Relaxed structures from a DFT study of these cases:
- Hf in place of one Ir atom in the top plane of the Ir(111) surface
- Hf in place of one Ir atom 2.2 Å below the Ir(111) surface
- Hf in place of one Ir atom 4.4 Å below the Ir(111) surface

They can include metastable forms, forms that only their symmetry keeps from distorting, and reference structures, such as a clean host or a free molecule. Many lattices were held, and may come from another functional. Learned potentials proposed many of the starting structures, and made any amorphous part.

A slab (1 Hf and 53 Ir atoms), relaxed in rev-vdW-DF2 with the first 18 atoms held:
54
Lattice="8.1915 0 0 -4.0958 7.0941 0 0 0 24.6" pbc="T T F"
Ir 1.365 0.788 5.5
Ir 4.096 0.788 5.5
Ir 6.826 0.788 5.5
Ir 0 3.153 5.5
Ir 2.731 3.153 5.5
Ir 5.461 3.153 5.5
Ir -1.365 5.518 5.5
Ir 1.365 5.518 5.5
Ir 4.096 5.518 5.5
Ir 0 0 7.73
Ir 2.731 0 7.73
Ir 5.461 0 7.73
Ir -1.365 2.365 7.73
Ir 1.365 2.365 7.73
Ir 4.096 2.365 7.73
Ir -2.73 4.729 7.73
Ir 0 4.729 7.73
Ir 2.73 4.729 7.73
Ir 0.003 1.573 9.936
Ir 2.73 1.577 9.946
Ir 5.458 1.573 9.936
Ir -1.365 3.941 9.947
Ir 1.37 3.941 9.936
Ir 4.091 3.941 9.936
Ir -2.732 6.31 9.936
Ir 0.002 6.31 9.936
Ir 2.731 6.306 9.936
Ir -0.001 3.154 12.148
Ir 5.462 3.154 12.149
Ir -1.365 5.517 12.149
Ir 1.363 0.787 12.179
Ir 4.098 0.787 12.179
Ir 6.826 0.791 12.174
Ir 2.73 3.156 12.179
Ir 1.363 5.516 12.174
Ir 4.098 5.516 12.174
Ir 0.013 0.008 14.404
Ir 2.73 0.02 14.425
Ir 5.448 0.008 14.403
Ir -1.365 2.383 14.363
Ir 1.382 2.355 14.425
Ir 4.079 2.355 14.425
Ir -2.714 4.72 14.363
Ir -0.016 4.72 14.363
Ir 2.73 4.715 14.403
Ir -0.025 1.561 16.573
Ir 5.486 1.562 16.572
Ir -1.365 3.942 16.557
Ir 1.366 3.971 16.573
Ir 4.095 3.971 16.573
Ir -2.756 6.293 16.573
Ir 0.026 6.293 16.573
Ir 2.731 6.306 16.586
Hf 2.73 1.577 16.824

A slab (1 Hf and 53 Ir atoms), relaxed in rev-vdW-DF2 with the first 18 atoms held:
54
Lattice="8.1915 0 0 -4.0958 7.0941 0 0 0 24.6" pbc="T T F"
Ir 1.365 0.788 5.5
Ir 4.096 0.788 5.5
Ir 6.826 0.788 5.5
Ir 0 3.153 5.5
Ir 2.731 3.153 5.5
Ir 5.461 3.153 5.5
Ir -1.365 5.518 5.5
Ir 1.365 5.518 5.5
Ir 4.096 5.518 5.5
Ir 0 0 7.73
Ir 2.731 0 7.73
Ir 5.461 0 7.73
Ir -1.365 2.365 7.73
Ir 1.365 2.365 7.73
Ir 4.096 2.365 7.73
Ir -2.73 4.729 7.73
Ir 0 4.729 7.73
Ir 2.73 4.729 7.73
Ir 0.007 1.581 9.927
Ir 2.723 1.581 9.927
Ir 5.461 1.576 9.939
Ir -1.363 3.94 9.943
Ir 1.365 3.933 9.927
Ir 4.093 3.94 9.943
Ir -2.731 6.309 9.943
Ir 0 6.306 9.939
Ir 2.73 6.306 9.938
Ir 1.365 0.785 12.186
Ir 4.09 0.792 12.154
Ir 6.832 0.792 12.154
Ir 5.461 3.145 12.18
Ir -0.003 3.155 12.186
Ir 2.733 3.154 12.186
Ir -1.358 5.522 12.18
Ir 1.365 5.511 12.154
Ir 4.089 5.522 12.18
Ir 2.745 0.004 14.398
Ir 8.177 0.004 14.399
Ir 1.365 2.365 14.407
Ir 4.1 2.351 14.398
Ir 6.822 2.351 14.399
Ir -2.73 4.729 14.398
Ir 0.01 4.74 14.399
Ir 2.72 4.74 14.398
Hf 5.461 0 14.478
Ir -0.029 1.561 16.58
Ir 2.758 1.561 16.58
Ir -1.36 3.938 16.562
Ir 4.087 3.938 16.562
Ir 1.365 3.973 16.58
Ir -2.732 6.315 16.562
Ir 5.46 1.593 16.654
Ir -0.014 6.298 16.654
Ir 2.744 6.298 16.654

A slab (1 Hf and 53 Ir atoms), relaxed in rev-vdW-DF2 with the first 18 atoms held:
54
Lattice="8.1915 0 0 -4.0958 7.0941 0 0 0 24.6" pbc="T T F"
Ir 1.365 0.788 5.5
Ir 4.096 0.788 5.5
Ir 6.826 0.788 5.5
Ir 0 3.153 5.5
Ir 2.731 3.153 5.5
Ir 5.461 3.153 5.5
Ir -1.365 5.518 5.5
Ir 1.365 5.518 5.5
Ir 4.096 5.518 5.5
Ir 0 0 7.73
Ir 2.731 0 7.73
Ir 5.461 0 7.73
Ir -1.365 2.365 7.73
Ir 1.365 2.365 7.73
Ir 4.096 2.365 7.73
Ir -2.73 4.729 7.73
Ir 0 4.729 7.73
Ir 2.73 4.729 7.73
Ir -1.365 3.932 9.929
Ir -2.738 6.31 9.929
Ir 0.008 6.31 9.929
Ir -0.004 1.574 9.955
Ir 2.731 1.574 9.956
Ir 5.465 1.574 9.955
Ir 1.363 3.942 9.956
Ir 4.098 3.942 9.956
Ir 2.73 6.31 9.955
Ir 1.373 0.782 12.194
Ir 4.088 0.782 12.194
Ir 6.827 0.788 12.198
Ir -0.001 3.162 12.195
Ir 2.731 3.153 12.186
Ir 5.462 3.162 12.195
Hf -1.365 5.518 12.197
Ir 1.356 5.514 12.195
Ir 4.105 5.514 12.194
Ir -1.365 2.368 14.404
Ir 1.373 2.369 14.415
Ir 4.089 2.369 14.415
Ir 2.731 4.722 14.415
Ir -4.093 7.093 14.404
Ir 1.362 7.093 14.404
Ir 2.731 0.005 14.465
Ir 0.005 4.727 14.465
Ir 5.456 4.727 14.466
Ir 0.004 1.58 16.594
Ir 2.73 1.608 16.647
Ir 5.456 1.58 16.594
Ir -1.366 3.931 16.622
Ir 1.392 3.926 16.647
Ir 4.068 3.926 16.647
Ir -2.74 6.312 16.622
Ir 0.009 6.312 16.622
Ir 2.73 6.302 16.594
